Relaxed point defects in YB4 (P4/mbm)

Each is one defect in a periodic cell, named by the atoms that it adds and removes. Nearby atoms may have rearranged, and its site needn't be the most stable one. Unless it was free, the lattice is the bulk crystal's, which may come from another functional.

One interstitial Ne atom (B64NeY16), relaxed in r2SCAN with the lattice free:
81
Lattice="-7.1334 -7.1333 0 -7.1102 7.11 0 7.1218 0.0116 -8.077" pbc="T T T"
Y -1.317 -4.889 -8.074
Y 1.307 -2.265 -8.074
Y -2.173 -1.495 -8.074
Y 4.869 -1.292 -8.074
Ne -2.703 0.838 -8.074
Y 2.281 1.297 -8.074
Y -5.033 1.364 -8.074
Y -1.059 2.478 -8.074
Y 1.362 4.9 -8.074
B -3.558 -3.575 -7.251
B -7.113 -0.021 -7.251
B -0.041 0.018 -7.25
B -3.52 3.497 -7.25
B -3.285 -4.827 -6.059
B 0.631 -4.189 -6.07
B -2.303 -3.304 -6.055
B -0.616 -2.942 -6.07
B -0.264 -1.251 -6.05
B 2.944 -0.629 -6.081
B 1.251 -0.278 -6.073
B -8.365 0.253 -6.059
B 4.187 0.615 -6.086
B -6.842 1.235 -6.055
B -4.789 3.273 -6.05
B -3.816 4.789 -6.073
B -4.802 -3.84 -6.045
B -3.823 -2.32 -6.041
B -7.378 -1.264 -6.045
B -4.164 -0.627 -5.987
B -5.858 -0.285 -6.041
B -1.253 0.262 -5.98
B 0.284 1.249 -6.048
B -3.276 2.285 -5.979
B 0.652 2.942 -6.04
B -2.289 3.822 -6.048
B -0.596 4.19 -6.04
B -2.935 0.603 -5.76
B -3.553 -3.572 -4.857
B -7.11 -0.016 -4.857
B 0.021 -0.004 -4.852
B -3.542 3.559 -4.852
Y -1.296 -4.869 -4.059
Y 2.27 1.299 -4.073
Y -2.239 5.808 -4.073
Y -5.813 -2.275 -4.033
Y -2.251 -1.313 -3.999
Y -4.851 1.287 -3.999
Y -1.285 2.253 -4.013
Y -5.802 4.846 -4.039
B -3.554 -3.563 -3.219
B -7.101 -0.016 -3.219
B 0.011 -0.004 -3.214
B -3.542 3.549 -3.214
B -10.057 0.591 -2.312
B -3.288 -4.837 -2.092
B -11.286 -0.638 -2.084
B -8.375 0.25 -2.092
B -6.491 -4.2 -2.001
B -4.801 -3.848 -2.021
B -2.301 -3.3 -2.023
B -7.738 -2.953 -2.001
B -3.827 -2.333 -1.998
B -7.386 -1.263 -2.021
B -0.256 -1.252 -2.027
B -4.178 -0.64 -1.991
B -5.871 -0.29 -1.998
B 1.264 -0.273 -2.031
B -1.244 0.265 -2.013
B -2.935 0.603 -1.986
B -6.838 1.237 -2.024
B 0.28 1.247 -2.017
B -3.273 2.294 -2.013
B -6.469 2.931 -2.031
B -4.79 3.282 -2.027
B -2.291 3.817 -2.017
B -7.717 4.178 -2.031
B -3.811 4.801 -2.031
B -3.531 -3.624 -0.822
B -7.162 0.007 -0.822
B 0.008 -0.009 -0.821
B -3.547 3.546 -0.821
